Relaxed structures from a DFT study of Pd on Re's site at the I2 stacking fault on (0001) in Re (P63/mmc)

They can include metastable forms and reference structures, such as a clean host or a free molecule. Learned potentials proposed many of the starting structures, and made any amorphous part.

A guest at one site (PdRe143), relaxed in r2SCAN:
144
Lattice="8.2762 -4.7783 0 0 9.5565 0 -1.3794 -0.7964 26.7764" pbc="T T T"
Re 6.894 -3.983 2.212
Re 2.756 -1.595 2.213
Re 4.135 0.795 2.213
Re 6.894 0.794 2.214
Re -0.003 3.184 2.213
Re 2.756 3.183 2.213
Re 4.135 5.573 2.214
Re -0.003 7.962 2.212
Re 5.514 -1.594 2.255
Re 1.376 0.795 2.269
Re 5.515 3.184 2.255
Re 1.377 5.572 2.255
Re 4.131 -2.391 4.459
Re 6.901 -2.391 4.455
Re -0.004 -0.003 4.454
Re 2.766 -0.002 4.455
Re 5.517 0.009 4.457
Re 1.381 2.396 4.455
Re 4.137 2.388 4.456
Re 6.906 2.387 4.458
Re -0.005 4.772 4.459
Re 2.766 4.774 4.457
Re 5.52 4.787 4.458
Re 1.38 7.171 4.455
Re 1.376 0.794 6.646
Re 6.895 -3.983 6.718
Re 2.755 -1.594 6.718
Re 5.514 -1.594 6.657
Re 4.134 0.795 6.717
Re 6.893 0.795 6.702
Re -0.003 3.183 6.718
Re 2.755 3.182 6.717
Re 5.515 3.184 6.657
Re 1.376 5.572 6.657
Re 4.135 5.572 6.702
Re -0.002 7.963 6.718
Re 4.145 -2.389 8.911
Re 6.887 -2.382 8.914
Re 0.002 0.001 8.903
Re 2.758 0.002 8.902
Re 5.521 -0.005 8.911
Re 1.381 2.388 8.902
Re 4.151 2.397 8.912
Re 6.893 2.389 8.911
Re 0.004 4.784 8.911
Re 2.757 4.784 8.911
Re 5.515 4.775 8.911
Re 1.38 7.155 8.914
Re 6.889 -3.985 11.142
Re 2.761 -1.597 11.143
Pd 1.378 0.796 11.143
Re 4.144 0.795 11.142
Re -0.003 3.19 11.143
Re 2.76 3.191 11.142
Re -0.007 7.959 11.142
Re 5.521 -1.596 11.179
Re 6.897 0.794 11.153
Re 5.511 3.182 11.18
Re 1.379 5.579 11.179
Re 4.136 5.576 11.153
Re 5.514 -3.186 13.379
Re 1.38 -0.798 13.388
Re 4.14 -0.795 13.375
Re 6.896 -0.794 13.38
Re -0.001 1.594 13.388
Re 2.763 1.595 13.389
Re 5.523 1.591 13.379
Re 1.381 3.983 13.375
Re 4.14 3.987 13.379
Re 6.898 3.982 13.375
Re -0.002 6.369 13.379
Re 2.761 6.369 13.38
Re 4.133 -2.388 15.612
Re 6.893 -2.388 15.626
Re -0.003 -0.002 15.618
Re 2.758 -0.003 15.627
Re 5.511 0.001 15.621
Re 1.377 2.39 15.627
Re 4.138 2.389 15.619
Re 6.899 2.392 15.622
Re -0.001 4.773 15.612
Re 2.756 4.772 15.621
Re 5.521 4.779 15.622
Re 1.378 7.164 15.626
Re 5.518 -3.182 17.848
Re 1.382 -0.794 17.843
Re 4.142 -0.797 17.848
Re 6.9 -0.794 17.847
Re 0.003 1.594 17.843
Re 2.763 1.595 17.842
Re 5.52 1.596 17.848
Re 1.381 3.986 17.848
Re 4.143 3.982 17.848
Re 6.901 3.984 17.847
Re 0.003 6.369 17.848
Re 2.763 6.373 17.847
Re 4.136 -2.389 20.091
Re 6.895 -2.389 20.07
Re -0.002 -0.001 20.091
Re 2.757 0 20.068
Re 5.516 -0.001 20.072
Re 1.378 2.388 20.068
Re 4.139 2.39 20.089
Re 6.897 2.389 20.071
Re -0.001 4.776 20.091
Re 2.758 4.777 20.072
Re 5.517 4.779 20.071
Re 1.379 7.166 20.07
Re 5.522 -3.184 22.309
Re 1.386 -0.796 22.31
Re 4.141 -0.791 22.309
Re 6.897 -0.796 22.311
Re 0.003 1.598 22.31
Re 2.76 1.593 22.309
Re 5.525 1.594 22.31
Re 1.386 3.982 22.309
Re 4.143 3.987 22.31
Re 6.898 3.983 22.31
Re 0.003 6.375 22.309
Re 2.759 6.371 22.311
Re 4.136 -2.391 24.519
Re -0.003 -0.001 24.518
Re 5.514 -0.001 24.549
Re 4.135 2.387 24.52
Re -0.002 4.777 24.519
Re 2.756 4.776 24.549
Re 6.895 -2.391 24.552
Re 2.756 -0.001 24.552
Re 1.377 2.387 24.552
Re 6.895 2.387 24.552
Re 5.515 4.777 24.552
Re 1.377 7.167 24.552
Re 2.766 -3.181 26.771
Re 5.516 -3.182 26.772
Re -1.372 -0.792 26.77
Re 1.378 -0.792 26.771
Re 4.142 -0.799 26.773
Re 0.003 1.59 26.771
Re 2.766 1.597 26.771
Re 5.516 1.597 26.771
Re -1.372 3.986 26.771
Re 1.379 3.987 26.773
Re 4.141 3.979 26.771
Re 0.003 6.368 26.772

A guest at one site (PdRe143), relaxed in r2SCAN:
144
Lattice="8.2762 -4.7783 0 0 9.5565 0 -1.3794 -0.7964 26.7764" pbc="T T T"
Re 4.141 -2.388 0.018
Re 0.003 0.002 0.031
Re 4.141 2.391 0.018
Re 0.003 4.78 0.018
Re 6.888 -3.98 2.231
Re 2.753 -1.593 2.233
Re 5.521 -1.592 2.233
Re 1.385 0.799 2.232
Re 4.135 0.789 2.231
Re 6.89 0.799 2.229
Re -0.003 3.181 2.233
Re 2.751 3.186 2.231
Re 5.518 3.186 2.235
Re 1.382 5.577 2.233
Re 4.137 5.567 2.229
Re -0.003 7.955 2.231
Re 4.135 -2.386 4.433
Re 0.001 0.001 4.381
Re 4.145 2.393 4.434
Re 0.002 4.774 4.433
Re 6.9 -2.388 4.48
Re 2.76 0.001 4.48
Re 5.519 0.002 4.461
Re 1.381 2.389 4.48
Re 6.9 2.392 4.48
Re 2.761 4.779 4.461
Re 5.522 4.78 4.48
Re 1.382 7.17 4.48
Re 6.898 -3.984 6.7
Re 2.771 -1.6 6.695
Re 5.516 -1.596 6.69
Re 1.376 0.794 6.699
Re 4.135 0.796 6.691
Re 6.897 0.796 6.692
Re 0 3.2 6.695
Re 2.757 3.183 6.691
Re 5.503 3.177 6.694
Re 1.376 5.575 6.69
Re 4.138 5.575 6.692
Re -0.001 7.966 6.7
Re 4.126 -2.379 8.92
Re 6.865 -2.395 8.894
Pd 0.002 0.001 8.916
Re 2.772 0.036 8.894
Re 5.521 0.001 8.904
Re 1.417 2.383 8.894
Re 4.155 2.399 8.919
Re 6.923 2.365 8.894
Re 0.003 4.763 8.92
Re 2.762 4.781 8.904
Re 5.51 4.813 8.894
Re 1.358 7.143 8.894
Re 6.894 -3.981 11.159
Re 2.756 -1.589 11.155
Re 5.516 -1.591 11.157
Re 1.383 0.798 11.158
Re 4.141 0.796 11.157
Re 6.896 0.794 11.156
Re 0.002 3.182 11.155
Re 2.76 3.188 11.157
Re 5.519 3.186 11.155
Re 1.38 5.572 11.157
Re 4.136 5.575 11.156
Re 0 7.961 11.159
Re 5.514 -3.184 13.376
Re 1.386 -0.799 13.384
Re 4.137 -0.797 13.373
Re 6.899 -0.798 13.364
Re 0.001 1.6 13.384
Re 2.764 1.596 13.37
Re 5.518 1.595 13.372
Re 1.378 3.981 13.373
Re 4.141 3.981 13.372
Re 6.892 3.979 13.373
Re 0 6.367 13.376
Re 2.758 6.374 13.364
Re 4.134 -2.391 15.627
Re 6.894 -2.39 15.625
Re -0.003 -0.002 15.624
Re 2.755 0.001 15.625
Re 5.516 -0.002 15.628
Re 1.379 2.385 15.625
Re 4.135 2.387 15.627
Re 6.896 2.39 15.625
Re -0.004 4.776 15.627
Re 2.756 4.778 15.628
Re 5.518 4.777 15.625
Re 1.377 7.165 15.625
Re 5.519 -3.185 17.836
Re 1.382 -0.795 17.836
Re 4.141 -0.796 17.839
Re 0.002 1.594 17.836
Re 5.518 1.593 17.836
Re 1.381 3.984 17.839
Re 4.139 3.982 17.836
Re 0.002 6.372 17.836
Re 6.898 -0.796 17.855
Re 2.76 1.594 17.857
Re 6.897 3.982 17.857
Re 2.76 6.372 17.855
Re 4.137 -2.389 20.082
Re 6.894 -2.394 20.081
Re 0.001 0.001 20.077
Re 2.755 -0.004 20.08
Re 5.512 0.001 20.08
Re 1.374 2.388 20.08
Re 4.14 2.39 20.083
Re 6.895 2.385 20.081
Re 0 4.777 20.082
Re 2.757 4.773 20.08
Re 5.513 4.779 20.081
Re 1.374 7.167 20.081
Re 5.519 -3.185 22.318
Re 1.381 -0.794 22.319
Re 4.141 -0.795 22.314
Re 6.899 -0.796 22.289
Re 0.003 1.593 22.319
Re 2.76 1.594 22.29
Re 5.52 1.594 22.318
Re 1.382 3.983 22.314
Re 4.141 3.983 22.318
Re 6.899 3.983 22.282
Re 0.002 6.372 22.318
Re 2.76 6.372 22.289
Re 4.131 -2.393 24.542
Re 6.894 -2.386 24.544
Re -0.006 -0.004 24.547
Re 2.756 0.002 24.544
Re 5.517 -0.004 24.544
Re 1.379 2.386 24.544
Re 4.13 2.384 24.543
Re 6.893 2.392 24.547
Re -0.007 4.774 24.542
Re 2.755 4.78 24.544
Re 5.518 4.773 24.547
Re 1.38 7.163 24.544
Re 5.52 -3.183 26.755
Re 1.382 -0.795 26.754
Re 4.141 -0.795 26.763
Re 0.003 1.595 26.754
Re 5.519 1.595 26.755
Re 1.382 3.984 26.763
Re 4.141 3.983 26.755
Re 0.003 6.372 26.755

A guest at one site (PdRe143), relaxed in r2SCAN:
144
Lattice="8.2762 -4.7783 0 0 9.5565 0 -1.3794 -0.7964 26.7764" pbc="T T T"
Re 5.518 -1.595 2.216
Re 1.376 0.795 2.186
Re 6.895 0.796 2.237
Re 5.512 3.182 2.215
Re 1.378 5.576 2.216
Re 4.136 5.573 2.237
Re 6.896 -3.983 2.251
Re 2.756 -1.593 2.251
Re 4.135 0.795 2.252
Re -0.002 3.183 2.251
Re 2.756 3.183 2.252
Re -0.001 7.963 2.251
Re 4.141 -2.386 4.455
Re 6.889 -2.382 4.456
Re 0.003 0.002 4.456
Re 2.761 0.002 4.455
Re 5.519 0.001 4.456
Re 1.382 2.39 4.455
Re 4.152 2.397 4.456
Re 6.9 2.391 4.455
Re 0.004 4.779 4.455
Re 2.761 4.779 4.456
Re 5.521 4.78 4.455
Re 1.382 7.158 4.456
Re 6.89 -4.015 6.688
Re 2.788 -1.582 6.687
Re 5.535 -1.604 6.699
Pd 1.379 0.796 6.69
Re 4.143 0.762 6.687
Re 6.896 0.795 6.686
Re 0.024 3.205 6.687
Re 2.732 3.207 6.687
Re 5.498 3.174 6.699
Re 1.379 5.595 6.699
Re 4.137 5.574 6.686
Re -0.032 7.974 6.688
Re 4.141 -2.387 8.904
Re 6.897 -2.386 8.908
Re -0.003 -0.002 8.905
Re 2.766 -0.001 8.906
Re 5.52 0.002 8.904
Re 1.383 2.396 8.906
Re 4.145 2.393 8.907
Re 6.9 2.391 8.905
Re 0.003 4.779 8.904
Re 2.762 4.78 8.904
Re 5.521 4.781 8.905
Re 1.382 7.166 8.908
Re 6.899 -3.983 11.142
Re 2.757 -1.589 11.142
Re 4.134 0.797 11.143
Re 0.002 3.182 11.142
Re 2.757 3.182 11.143
Re 0.001 7.966 11.142
Re 5.523 -1.596 11.153
Re 1.38 0.797 11.193
Re 6.897 0.797 11.158
Re 5.511 3.182 11.154
Re 1.38 5.581 11.153
Re 4.138 5.575 11.158
Re 5.518 -3.186 13.376
Re 1.378 -0.798 13.375
Re 4.138 -0.796 13.37
Re 6.898 -0.797 13.374
Re -0.002 1.593 13.375
Re 2.761 1.594 13.377
Re 5.517 1.593 13.376
Re 1.38 3.981 13.37
Re 4.137 3.981 13.376
Re 6.897 3.982 13.369
Re 0 6.372 13.376
Re 2.759 6.372 13.374
Re 4.135 -2.391 15.63
Re 6.893 -2.39 15.626
Re -0.003 -0.002 15.63
Re 2.756 -0.002 15.621
Re 5.515 -0.003 15.624
Re 1.376 2.387 15.621
Re 4.136 2.388 15.633
Re 6.893 2.388 15.623
Re -0.003 4.777 15.63
Re 2.755 4.777 15.624
Re 5.514 4.775 15.623
Re 1.376 7.164 15.626
Re 5.519 -3.186 17.842
Re 1.381 -0.796 17.842
Re 4.139 -0.794 17.842
Re 6.897 -0.796 17.844
Re 0.001 1.594 17.842
Re 2.759 1.593 17.844
Re 5.52 1.592 17.843
Re 1.382 3.982 17.842
Re 4.139 3.984 17.843
Re 6.897 3.982 17.843
Re 0.001 6.373 17.842
Re 2.759 6.371 17.844
Re 4.136 -2.391 20.071
Re 6.895 -2.391 20.088
Re -0.002 -0.001 20.068
Re 2.756 -0.001 20.088
Re 5.514 -0.002 20.084
Re 1.377 2.387 20.088
Re 4.136 2.388 20.072
Re 6.894 2.388 20.088
Re -0.003 4.777 20.071
Re 2.755 4.776 20.084
Re 5.515 4.776 20.088
Re 1.376 7.166 20.088
Re 5.517 -3.183 22.308
Re 1.379 -0.794 22.308
Re 4.141 -0.797 22.309
Re 6.901 -0.794 22.307
Re 0.002 1.591 22.308
Re 2.763 1.595 22.307
Re 5.517 1.595 22.309
Re 1.38 3.985 22.309
Re 4.14 3.98 22.309
Re 6.901 3.985 22.308
Re 0.002 6.37 22.308
Re 2.763 6.373 22.307
Re 6.894 -2.391 24.536
Re 2.756 -0.002 24.536
Re 5.515 -0.002 24.54
Re 1.377 2.387 24.536
Re 6.893 2.387 24.537
Re 2.755 4.777 24.54
Re 5.513 4.776 24.537
Re 1.376 7.166 24.536
Re 4.135 -2.391 24.561
Re -0.003 -0.002 24.576
Re 4.135 2.387 24.561
Re -0.003 4.777 24.561
Re 5.522 -3.184 26.772
Re 1.387 -0.796 26.769
Re 4.141 -0.79 26.772
Re 6.896 -0.798 26.773
Re 0.004 1.599 26.769
Re 2.761 1.594 26.773
Re 5.525 1.593 26.772
Re 1.387 3.981 26.772
Re 4.142 3.989 26.772
Re 6.896 3.982 26.77
Re 0.003 6.374 26.772
Re 2.757 6.371 26.773

A guest at one site (PdRe143), relaxed in r2SCAN:
144
Lattice="8.2762 -4.7783 0 0 9.5565 0 -1.3794 -0.7964 26.7764" pbc="T T T"
Re 2.763 0.001 -0.003
Re 1.382 2.392 -0.003
Re 6.889 -4.017 2.229
Re 2.787 -1.581 2.229
Re 5.533 -1.604 2.226
Pd 1.377 0.795 2.225
Re 4.141 0.761 2.229
Re 6.895 0.794 2.228
Re 0.024 3.204 2.229
Re 2.73 3.206 2.229
Re 5.497 3.174 2.226
Re 1.377 5.593 2.226
Re 4.135 5.574 2.228
Re -0.035 7.975 2.229
Re 0.003 0.002 4.448
Re 2.761 0.001 4.449
Re 1.382 2.39 4.449
Re 4.14 -2.386 4.452
Re 6.891 -2.384 4.453
Re 5.518 0.001 4.453
Re 4.148 2.395 4.453
Re 6.9 2.392 4.452
Re 0.003 4.778 4.452
Re 2.76 4.778 4.453
Re 5.521 4.78 4.452
Re 1.381 7.16 4.453
Re 6.896 -3.984 6.67
Re 2.756 -1.593 6.67
Re 5.52 -1.596 6.694
Re 1.378 0.795 6.739
Re 4.135 0.795 6.67
Re 6.896 0.795 6.686
Re -0.001 3.184 6.67
Re 2.756 3.183 6.67
Re 5.512 3.182 6.694
Re 1.378 5.578 6.694
Re 4.137 5.574 6.686
Re -0.002 7.964 6.67
Re 4.138 -2.389 8.905
Re 6.9 -2.388 8.903
Re -0.001 -0.001 8.908
Re 2.765 -0.001 8.907
Re 5.52 0.005 8.904
Re 1.382 2.395 8.907
Re 4.14 2.39 8.904
Re 6.902 2.39 8.904
Re 0 4.778 8.905
Re 2.764 4.778 8.904
Re 5.521 4.783 8.904
Re 1.382 7.169 8.903
Re 5.516 -1.592 11.148
Re 1.38 0.796 11.134
Re 5.518 3.186 11.148
Re 1.38 5.573 11.148
Re 6.895 -3.982 11.162
Re 2.759 -1.593 11.163
Re 4.14 0.797 11.162
Re 6.897 0.796 11.156
Re 0 3.186 11.163
Re 2.76 3.187 11.162
Re 4.138 5.575 11.156
Re -0.001 7.962 11.162
Re 5.517 -3.184 13.375
Re 1.379 -0.794 13.373
Re 4.139 -0.796 13.377
Re 6.896 -0.798 13.376
Re 0.001 1.591 13.373
Re 2.758 1.593 13.375
Re 5.519 1.594 13.375
Re 1.381 3.982 13.377
Re 4.14 3.983 13.375
Re 6.896 3.981 13.377
Re 0.001 6.37 13.375
Re 2.757 6.371 13.376
Re 4.136 -2.392 15.624
Re 6.896 -2.391 15.631
Re -0.002 -0.001 15.621
Re 2.756 -0.002 15.632
Re 5.515 -0.001 15.628
Re 1.377 2.388 15.632
Re 4.135 2.387 15.624
Re 6.895 2.388 15.632
Re -0.003 4.778 15.624
Re 2.757 4.776 15.628
Re 5.515 4.777 15.632
Re 1.377 7.167 15.631
Re 5.518 -3.184 17.845
Re 1.38 -0.794 17.846
Re 4.141 -0.797 17.845
Re 6.899 -0.795 17.844
Re 0.002 1.592 17.846
Re 2.761 1.594 17.844
Re 5.518 1.595 17.845
Re 1.38 3.984 17.845
Re 4.14 3.981 17.845
Re 6.899 3.983 17.845
Re 0.002 6.371 17.845
Re 2.762 6.372 17.844
Re 4.136 -2.391 20.092
Re 6.895 -2.391 20.078
Re -0.002 -0.001 20.107
Re 2.757 -0.001 20.078
Re 5.515 -0.002 20.082
Re 1.378 2.389 20.078
Re 4.135 2.388 20.092
Re 6.894 2.388 20.078
Re -0.003 4.777 20.092
Re 2.756 4.777 20.082
Re 5.515 4.777 20.078
Re 1.377 7.167 20.078
Re 5.52 -3.184 22.311
Re 1.384 -0.796 22.308
Re 4.14 -0.791 22.311
Re 6.897 -0.798 22.311
Re 0.003 1.597 22.308
Re 2.761 1.594 22.312
Re 5.524 1.594 22.311
Re 1.385 3.981 22.311
Re 4.142 3.987 22.311
Re 6.896 3.982 22.309
Re 0.003 6.372 22.311
Re 2.757 6.372 22.311
Re 4.138 -2.392 24.539
Re -0.003 -0.002 24.505
Re 5.514 -0.002 24.547
Re 4.131 2.385 24.539
Re -0.003 4.779 24.539
Re 2.756 4.776 24.547
Re 6.893 -2.392 24.562
Re 2.754 -0.002 24.562
Re 1.375 2.386 24.562
Re 6.895 2.388 24.562
Re 5.516 4.777 24.562
Re 1.375 7.166 24.562
Re 2.76 -3.183 26.77
Re 5.511 -3.179 26.77
Re -1.378 -0.795 26.774
Re 4.14 -0.794 26.77
Re 2.771 1.6 26.77
Re 5.522 1.594 26.771
Re -1.377 3.982 26.77
Re 1.382 3.982 26.77
Re 4.142 3.985 26.771
Re 0.003 6.362 26.77

A guest at one site (PdRe143), relaxed in r2SCAN:
144
Lattice="8.2762 -4.7783 0 0 9.5565 0 -1.3794 -0.7964 26.7764" pbc="T T T"
Pd 0.003 0.001 -0.002
Re 4.159 2.401 -0.002
Re 6.893 -3.982 2.223
Re 2.765 -1.599 2.226
Re 5.517 -1.595 2.227
Re 1.378 0.796 2.223
Re 4.135 0.793 2.226
Re 6.895 0.797 2.227
Re -0.002 3.194 2.226
Re 2.755 3.184 2.226
Re 5.506 3.179 2.227
Re 1.378 5.575 2.227
Re 4.138 5.573 2.227
Re -0.002 7.961 2.223
Re 6.901 -2.388 4.437
Re 2.759 0.001 4.437
Re 1.381 2.389 4.437
Re 6.9 2.392 4.437
Re 5.522 4.779 4.437
Re 1.382 7.17 4.437
Re 4.138 -2.386 4.455
Re 0.001 0.001 4.49
Re 5.52 0.002 4.451
Re 4.144 2.392 4.455
Re 0.002 4.776 4.455
Re 2.761 4.78 4.451
Re 6.893 -3.982 6.69
Re 2.758 -1.594 6.687
Re 5.519 -1.593 6.687
Re 1.381 0.797 6.689
Re 4.136 0.792 6.687
Re 6.893 0.798 6.687
Re -0.002 3.186 6.687
Re 2.754 3.185 6.687
Re 5.515 3.184 6.686
Re 1.379 5.576 6.687
Re 4.137 5.57 6.687
Re -0.001 7.961 6.69
Re 4.141 -2.388 8.901
Re 6.899 -2.387 8.908
Re 0.002 0.001 8.887
Re 2.762 0.002 8.908
Re 5.52 0.001 8.906
Re 1.382 2.391 8.908
Re 4.141 2.391 8.899
Re 6.899 2.39 8.909
Re 0.003 4.78 8.901
Re 2.761 4.78 8.906
Re 5.519 4.779 8.909
Re 1.383 7.169 8.908
Re 6.897 -3.981 11.156
Re 2.759 -1.592 11.157
Re 5.517 -1.594 11.158
Re 1.38 0.797 11.157
Re 4.139 0.796 11.157
Re 6.896 0.796 11.158
Re 0.001 3.185 11.157
Re 2.759 3.186 11.157
Re 5.516 3.184 11.157
Re 1.378 5.574 11.158
Re 4.138 5.574 11.158
Re 0.001 7.964 11.156
Re 5.518 -3.187 13.382
Re 1.379 -0.796 13.382
Re 4.138 -0.796 13.379
Re 6.897 -0.798 13.37
Re 0 1.593 13.382
Re 2.759 1.593 13.371
Re 5.518 1.593 13.382
Re 1.379 3.982 13.379
Re 4.139 3.982 13.382
Re 6.896 3.981 13.365
Re -0.001 6.372 13.382
Re 2.758 6.372 13.37
Re 4.134 -2.392 15.628
Re 6.894 -2.389 15.627
Re -0.004 -0.002 15.63
Re 2.756 0 15.628
Re 5.516 -0.003 15.628
Re 1.378 2.386 15.628
Re 4.133 2.386 15.628
Re 6.894 2.39 15.629
Re -0.004 4.776 15.628
Re 2.756 4.778 15.628
Re 5.517 4.776 15.629
Re 1.378 7.165 15.627
Re 5.52 -3.185 17.838
Re 1.381 -0.795 17.837
Re 4.14 -0.796 17.845
Re 0.002 1.594 17.837
Re 5.518 1.593 17.838
Re 1.38 3.983 17.845
Re 4.139 3.982 17.838
Re 0.002 6.372 17.838
Re 6.898 -0.795 17.859
Re 2.759 1.593 17.86
Re 6.898 3.983 17.877
Re 2.76 6.371 17.859
Re 4.139 -2.389 20.084
Re 6.894 -2.392 20.085
Re 0.003 0.002 20.083
Re 2.755 -0.006 20.084
Re 5.511 0.001 20.084
Re 1.372 2.389 20.084
Re 4.138 2.389 20.086
Re 6.894 2.383 20.082
Re 0 4.779 20.084
Re 2.757 4.772 20.084
Re 5.511 4.779 20.082
Re 1.375 7.166 20.085
Re 5.521 -3.185 22.33
Re 1.381 -0.794 22.331
Re 4.14 -0.795 22.314
Re 6.899 -0.799 22.299
Re 0.002 1.593 22.331
Re 2.765 1.597 22.299
Re 5.521 1.595 22.33
Re 1.381 3.983 22.314
Re 4.142 3.984 22.33
Re 6.899 3.983 22.255
Re 0.002 6.374 22.33
Re 2.757 6.374 22.299
Re 4.136 -2.393 24.543
Re 6.894 -2.38 24.544
Re -0.004 -0.002 24.549
Re 2.754 -0.002 24.545
Re 5.516 0 24.543
Re 1.375 2.386 24.545
Re 4.125 2.381 24.543
Re 6.894 2.388 24.549
Re -0.004 4.778 24.543
Re 2.758 4.777 24.543
Re 5.515 4.776 24.549
Re 1.386 7.161 24.544
Re 2.745 -3.173 26.773
Re 5.49 -3.197 26.767
Re 1.388 -0.76 26.767
Re 4.142 -0.796 26.769
Re 0.036 1.582 26.767
Re 5.547 1.573 26.767
Re -1.376 3.964 26.773
Re 1.382 3.985 26.769
Re 4.136 4.018 26.767
Re -0.023 6.353 26.767
